Relaxed structures from a DFT study of Cl at the coincidence interface of Cu(111) with N-terminated wurtzite AlN(000-1)

They can include metastable forms and reference structures, such as a clean host or a free molecule. Learned potentials proposed many of the starting structures, and made any amorphous part.

A slab (Al36ClCu87N36, net moment 5.9 μB), relaxed in r2SCAN with the first 31 atoms held:
160
Lattice="8.849 2.1896 0 -6.3207 6.5687 0 0 0 35.87" pbc="T T F"
N 1.267 1.196 14.029
N 4.219 1.945 14.029
N 7.164 2.667 14.021
N -0.851 3.387 14.015
N 2.095 4.127 14.029
N 5.051 4.865 14.015
N -2.94 5.584 14.015
N -0.003 6.316 14.021
N 2.949 7.043 14.021
Al 0.829 2.896 14.648
Al 3.787 3.656 14.648
Al -3.355 7.284 14.648
Al -4.211 4.38 14.658
Al 6.729 4.367 14.658
Al -1.257 5.089 14.658
Al 1.676 5.836 14.672
Al -0.412 8.021 14.672
Al 2.525 8.737 14.672
Cu -0.004 0.984 17.049
Cu 6.314 3.134 16.995
Cu -1.249 3.168 16.955
Cu -2.552 5.348 16.955
Cu 0.017 5.346 16.995
Cu 2.546 5.334 17.049
Cu 5.061 5.319 16.955
Cu -5.071 5.355 16.995
Cu -1.282 7.519 17.049
Cu 1.263 7.531 16.978
Cu 2.513 0.97 17.111
Cu 3.792 3.136 17.111
Cu 1.276 3.161 17.111
N 0.842 2.909 6.502
N 4.634 6.559 6.502
N -0.423 8.018 6.501
N 3.791 3.639 6.729
N 6.741 4.369 6.729
N -1.265 5.098 6.729
N 1.684 5.828 6.728
N -3.372 7.289 6.729
N 2.527 8.748 6.728
Al 1.244 1.284 7.069
Al 4.29 1.914 7.068
Al 7.104 2.61 7.066
Al -0.767 3.373 7.067
Al 2.047 4.07 7.069
Al 5.036 4.934 7.067
Al -3.008 5.53 7.067
Al -0.021 6.393 7.066
Al 3.025 7.023 7.066
N 1.265 1.201 9.018
N 4.208 1.938 9.017
N 7.166 2.669 9.015
N -0.848 3.396 9.016
N 2.108 4.129 9.017
N 5.055 4.851 9.016
N -2.947 5.59 9.016
N 0 6.31 9.015
N 2.943 7.047 9.015
Al 0.842 2.908 9.585
Al 3.79 3.639 9.596
Al 6.74 4.368 9.592
Al -1.264 5.098 9.592
Al 1.684 5.829 9.595
Al 4.634 6.56 9.58
Al -3.372 7.289 9.596
Al -0.423 8.018 9.583
Al 2.527 8.748 9.594
N 0.842 2.907 11.512
N 3.789 3.64 11.519
N 6.738 4.367 11.511
N -1.263 5.097 11.511
N 1.685 5.829 11.515
N 4.634 6.562 11.505
N -3.37 7.29 11.519
N -0.423 8.017 11.508
N 2.526 8.748 11.515
Al 1.263 1.203 12.104
Al 4.216 1.938 12.104
Al 7.161 2.665 12.099
Al -0.847 3.392 12.094
Al 2.102 4.127 12.104
Al 5.054 4.86 12.094
Al -2.947 5.584 12.094
Al -0.001 6.315 12.099
Al 2.949 7.046 12.1
Cu -0.012 2.421 19.119
Cu 5.066 2.407 19.137
Cu 7.578 2.409 19.108
Cu -3.803 4.602 19.063
Cu -1.267 4.616 19.066
Cu 1.263 4.622 19.132
Cu 3.797 4.608 19.118
Cu 6.323 4.602 19.065
Cu -5.075 6.787 19.128
Cu -2.532 6.787 19.119
Cu 0.004 6.8 19.11
Cu 2.518 6.8 19.108
Cu 2.524 2.415 19.163
Cu -2.534 3.876 21.131
Cu -1.284 1.682 21.161
Cu 1.248 1.679 21.185
Cu 3.791 1.678 21.191
Cu 6.317 1.681 21.188
Cu -0.011 3.873 21.161
Cu 2.523 3.878 21.187
Cu 5.051 3.878 21.17
Cu -3.797 6.059 21.159
Cu -1.264 6.06 21.164
Cu 1.258 6.068 21.177
Cu 3.789 6.071 21.153
Cu 2.514 8.252 21.176
Cu 2.514 0.947 23.24
Cu -0.025 0.951 23.239
Cu -1.277 3.14 23.22
Cu 1.255 3.138 23.235
Cu 3.788 3.135 23.242
Cu 6.302 3.139 23.244
Cu -5.068 5.334 23.221
Cu -2.538 5.332 23.214
Cu 0 5.326 23.229
Cu 2.531 5.335 23.228
Cu 5.051 5.34 23.218
Cu 1.254 7.518 23.247
Cu -1.27 7.516 23.252
Cu -0.013 2.408 25.291
Cu 2.536 2.39 25.306
Cu 5.044 2.381 25.345
Cu 7.538 2.39 25.312
Cu -3.807 4.612 25.277
Cu -1.277 4.606 25.268
Cu 1.269 4.601 25.288
Cu 3.797 4.578 25.279
Cu 6.308 4.587 25.288
Cu -5.078 6.784 25.291
Cu -2.537 6.803 25.303
Cu -0.014 6.796 25.315
Cu 2.508 6.787 25.291
Cu -1.297 1.647 27.324
Cu 1.276 1.677 27.314
Cu 2.558 3.838 27.313
Cu 5.052 3.841 27.341
Cu -2.541 3.873 27.314
Cu 0.003 3.886 27.314
Cu -3.766 6.102 27.34
Cu -1.268 6.066 27.317
Cu 3.775 6.057 27.312
Cu 2.48 8.244 27.33
Cu 1.212 6.098 27.364
Cu 7.408 2.313 29.264
Cu -0.046 2.36 29.334
Cu 2.5 2.391 29.294
Cu 1.281 4.543 29.31
Cu -1.254 4.587 29.308
Cu 3.778 4.639 29.322
Cu 6.304 4.648 29.327
Cu -5.115 6.781 29.329
Cu -2.545 6.81 29.341
Cu 2.536 6.776 29.333
Cu -3.786 4.634 29.357
Cl 5.406 1.58 30.218

A slab (Al36Cu88N36, net moment 5.9 μB), relaxed in r2SCAN with the first 31 atoms held:
160
Lattice="8.849 2.1896 0 -6.3207 6.5687 0 0 0 35.87" pbc="T T F"
N 1.267 1.196 14.029
N 4.219 1.945 14.029
N 7.164 2.667 14.021
N -0.851 3.387 14.015
N 2.095 4.127 14.029
N 5.051 4.865 14.015
N -2.94 5.584 14.015
N -0.003 6.316 14.021
N 2.949 7.043 14.021
Al 0.829 2.896 14.648
Al 3.787 3.656 14.648
Al -3.355 7.284 14.648
Al -4.211 4.38 14.658
Al 6.729 4.367 14.658
Al -1.257 5.089 14.658
Al 1.676 5.836 14.672
Al -0.412 8.021 14.672
Al 2.525 8.737 14.672
Cu -0.004 0.984 17.049
Cu 6.314 3.134 16.995
Cu -1.249 3.168 16.955
Cu -2.552 5.348 16.955
Cu 0.017 5.346 16.995
Cu 2.546 5.334 17.049
Cu 5.061 5.319 16.955
Cu -5.071 5.355 16.995
Cu -1.282 7.519 17.049
Cu 1.263 7.531 16.978
Cu 2.513 0.97 17.111
Cu 3.792 3.136 17.111
Cu 1.276 3.161 17.111
N 0.842 2.908 6.501
N 4.634 6.558 6.502
N -0.424 8.018 6.501
N 3.79 3.639 6.728
N 6.741 4.369 6.728
N -1.265 5.098 6.728
N 1.684 5.828 6.727
N -3.372 7.288 6.728
N 2.527 8.749 6.727
Al 1.244 1.283 7.068
Al 4.289 1.914 7.068
Al 7.104 2.61 7.066
Al -0.767 3.373 7.067
Al 2.047 4.069 7.068
Al 5.036 4.933 7.066
Al -3.008 5.53 7.066
Al -0.02 6.393 7.066
Al 3.025 7.024 7.065
N 1.265 1.201 9.017
N 4.208 1.938 9.017
N 7.166 2.669 9.014
N -0.848 3.396 9.016
N 2.109 4.128 9.017
N 5.055 4.851 9.015
N -2.947 5.59 9.015
N 0.001 6.31 9.014
N 2.943 7.047 9.014
Al 0.842 2.908 9.584
Al 3.79 3.639 9.596
Al 6.74 4.368 9.591
Al -1.264 5.098 9.591
Al 1.685 5.829 9.594
Al 4.633 6.56 9.579
Al -3.372 7.289 9.596
Al -0.423 8.018 9.582
Al 2.526 8.748 9.594
N 0.841 2.907 11.512
N 3.789 3.64 11.518
N 6.738 4.367 11.511
N -1.262 5.097 11.511
N 1.685 5.829 11.514
N 4.634 6.562 11.504
N -3.37 7.29 11.518
N -0.423 8.017 11.508
N 2.526 8.749 11.514
Al 1.263 1.203 12.103
Al 4.216 1.938 12.103
Al 7.161 2.665 12.099
Al -0.847 3.392 12.093
Al 2.102 4.127 12.104
Al 5.054 4.86 12.093
Al -2.947 5.584 12.093
Al 0 6.315 12.099
Al 2.949 7.046 12.099
Cu -0.012 2.424 19.12
Cu 5.066 2.407 19.134
Cu 7.579 2.41 19.109
Cu -3.805 4.601 19.062
Cu -1.269 4.615 19.066
Cu 1.262 4.623 19.134
Cu 3.796 4.608 19.118
Cu 6.324 4.603 19.064
Cu -5.077 6.788 19.13
Cu -2.532 6.786 19.119
Cu 0.003 6.799 19.111
Cu 2.517 6.801 19.109
Cu 2.524 2.415 19.161
Cu -2.538 3.874 21.131
Cu -1.283 1.683 21.162
Cu 1.248 1.681 21.183
Cu 3.79 1.676 21.188
Cu 6.315 1.68 21.183
Cu -0.014 3.876 21.166
Cu 2.52 3.876 21.186
Cu 5.051 3.877 21.165
Cu -3.8 6.056 21.159
Cu -1.266 6.057 21.165
Cu 1.257 6.068 21.184
Cu 3.785 6.069 21.156
Cu 2.513 8.251 21.179
Cu 2.513 0.944 23.235
Cu -0.023 0.955 23.234
Cu -1.283 3.146 23.222
Cu 1.25 3.142 23.241
Cu 3.786 3.134 23.234
Cu 6.301 3.138 23.24
Cu -5.071 5.33 23.222
Cu -2.539 5.329 23.219
Cu -0.007 5.332 23.241
Cu 2.526 5.328 23.235
Cu 5.046 5.334 23.216
Cu -1.27 7.514 23.249
Cu 1.249 7.518 23.252
Cu -0.024 2.411 25.291
Cu 2.52 2.398 25.29
Cu 5.056 2.388 25.33
Cu 7.547 2.396 25.305
Cu -3.813 4.594 25.272
Cu -1.28 4.609 25.289
Cu 1.257 4.604 25.305
Cu 3.794 4.576 25.288
Cu 6.301 4.587 25.286
Cu -5.09 6.78 25.28
Cu -2.536 6.789 25.298
Cu -0.015 6.799 25.339
Cu 2.503 6.776 25.291
Cu -1.299 1.657 27.319
Cu 1.238 1.663 27.322
Cu 2.534 3.845 27.34
Cu -2.556 3.853 27.324
Cu -0.015 3.887 27.339
Cu -3.811 6.045 27.32
Cu 3.772 6.037 27.326
Cu 2.483 8.221 27.318
Cu 3.811 1.668 27.376
Cu 5.064 3.797 27.38
Cu -1.264 6.082 27.375
Cu 1.21 6.087 27.386
Cu 2.474 2.378 29.345
Cu 7.574 2.405 29.259
Cu -1.293 4.59 29.347
Cu 6.309 4.599 29.346
Cu -2.647 6.73 29.332
Cu 2.525 6.766 29.347
Cu -0.045 2.398 29.372
Cu -3.82 4.559 29.39
Cu 1.251 4.562 29.352
Cu 3.769 4.58 29.351
Cu -5.117 6.76 29.373

A slab (Al36ClCu88N36, net moment 6.8 μB), relaxed in r2SCAN with the first 31 atoms held:
161
Lattice="8.849 2.1896 0 -6.3207 6.5687 0 0 0 35.87" pbc="T T F"
N 1.267 1.196 14.029
N 4.219 1.945 14.029
N 7.164 2.667 14.021
N -0.851 3.387 14.015
N 2.095 4.127 14.029
N 5.051 4.865 14.015
N -2.94 5.584 14.015
N -0.003 6.316 14.021
N 2.949 7.043 14.021
Al 0.829 2.896 14.648
Al 3.787 3.656 14.648
Al -3.355 7.284 14.648
Al -4.211 4.38 14.658
Al 6.729 4.367 14.658
Al -1.257 5.089 14.658
Al 1.676 5.836 14.672
Al -0.412 8.021 14.672
Al 2.525 8.737 14.672
Cu -0.004 0.984 17.049
Cu 6.314 3.134 16.995
Cu -1.249 3.168 16.955
Cu -2.552 5.348 16.955
Cu 0.017 5.346 16.995
Cu 2.546 5.334 17.049
Cu 5.061 5.319 16.955
Cu -5.071 5.355 16.995
Cu -1.282 7.519 17.049
Cu 1.263 7.531 16.978
Cu 2.513 0.97 17.111
Cu 3.792 3.136 17.111
Cu 1.276 3.161 17.111
Cl -2.955 5.582 3.72
Al -2.946 5.59 5.838
N -4.177 4.405 6.545
N -0.427 8.015 6.54
N 0.847 2.914 6.555
N -1.303 5.102 6.551
N -3.37 7.25 6.552
N 0.001 0.001 6.724
N -2.098 2.181 6.725
N 3.804 3.644 6.734
N 1.69 5.841 6.732
Al 1.279 1.262 7.064
Al 4.259 1.881 7.062
Al 7.108 2.614 7.07
Al -0.788 3.409 7.062
Al 2.062 4.083 7.085
Al 5.067 4.914 7.12
Al -0.054 6.364 7.06
Al 3.007 7.056 7.119
N 1.265 1.201 9.006
N 4.202 1.941 9.006
N 7.167 2.67 9.02
N -0.849 3.397 9.005
N 2.112 4.132 9.027
N 5.052 4.858 9.027
N 0.003 6.304 9.003
N 2.95 7.044 9.025
N -2.951 5.586 9.143
Al 0.839 2.906 9.571
Al 3.789 3.634 9.601
Al 6.747 4.373 9.594
Al -1.262 5.096 9.578
Al 1.679 5.828 9.599
Al -6.317 6.566 9.597
Al 4.638 6.564 9.601
Al -3.375 7.292 9.583
Al -0.428 8.012 9.567
N 2.948 0.73 11.524
N 0.841 2.906 11.507
N 3.791 3.64 11.521
N 6.737 4.368 11.512
N -1.254 5.094 11.516
N 1.685 5.831 11.517
N 4.627 6.555 11.525
N -0.424 8.016 11.502
N 2.527 8.748 11.516
Al 1.263 1.206 12.102
Al 4.217 1.937 12.101
Al 7.159 2.663 12.094
Al -0.844 3.392 12.092
Al 2.101 4.126 12.099
Al 5.054 4.858 12.098
Al -2.945 5.586 12.074
Al -0.002 6.316 12.097
Al 2.947 7.046 12.104
Cu -0.009 2.426 19.12
Cu 5.067 2.409 19.133
Cu 7.581 2.412 19.109
Cu -3.804 4.605 19.062
Cu -1.267 4.618 19.062
Cu 1.264 4.626 19.133
Cu 3.798 4.612 19.121
Cu 6.326 4.604 19.062
Cu -5.075 6.793 19.132
Cu -2.533 6.79 19.12
Cu 0.004 6.802 19.11
Cu 2.52 6.804 19.11
Cu 2.526 2.42 19.165
Cu -2.536 3.874 21.124
Cu -1.279 1.681 21.159
Cu 1.25 1.683 21.188
Cu 3.792 1.679 21.189
Cu 6.319 1.68 21.183
Cu -0.012 3.879 21.163
Cu 2.523 3.882 21.189
Cu 5.056 3.876 21.165
Cu -3.8 6.057 21.164
Cu -1.264 6.059 21.16
Cu 1.259 6.07 21.183
Cu 3.787 6.072 21.16
Cu 2.516 8.252 21.182
Cu -0.018 0.951 23.242
Cu 2.514 0.95 23.24
Cu -1.278 3.143 23.21
Cu 3.789 3.141 23.239
Cu 6.311 3.138 23.24
Cu 1.254 3.15 23.239
Cu -5.071 5.335 23.242
Cu -2.536 5.329 23.211
Cu -0.006 5.336 23.241
Cu 2.521 5.342 23.242
Cu 5.048 5.337 23.211
Cu -1.268 7.516 23.242
Cu 1.254 7.522 23.258
Cu -0.014 2.411 25.276
Cu 2.516 2.409 25.297
Cu 5.053 2.401 25.312
Cu 7.575 2.397 25.326
Cu -3.801 4.602 25.273
Cu -1.275 4.593 25.272
Cu 1.254 4.611 25.313
Cu 3.783 4.599 25.277
Cu 6.304 4.6 25.271
Cu -5.08 6.783 25.314
Cu -2.543 6.784 25.28
Cu -0.004 6.795 25.33
Cu 2.504 6.792 25.329
Cu -1.299 1.676 27.308
Cu 1.233 1.68 27.338
Cu 3.786 1.655 27.339
Cu -2.54 3.863 27.328
Cu -0.016 3.853 27.346
Cu 2.531 3.88 27.338
Cu 5.037 3.875 27.345
Cu -1.267 6.032 27.315
Cu 3.792 6.074 27.311
Cu -3.793 6.054 27.353
Cu 6.301 1.707 27.454
Cu 1.227 6.033 27.458
Cu 2.547 8.234 27.457
Cu 2.438 0.938 29.336
Cu -0.146 1.122 29.326
Cu 3.834 3.079 29.335
Cu 1.278 3.216 29.335
Cu -3.827 4.574 29.308
Cu -1.267 4.609 29.308
Cu 6.329 4.566 29.307
Cu 2.728 5.359 29.328
Cu -1.357 7.316 29.328
Cu 1.249 7.52 29.381
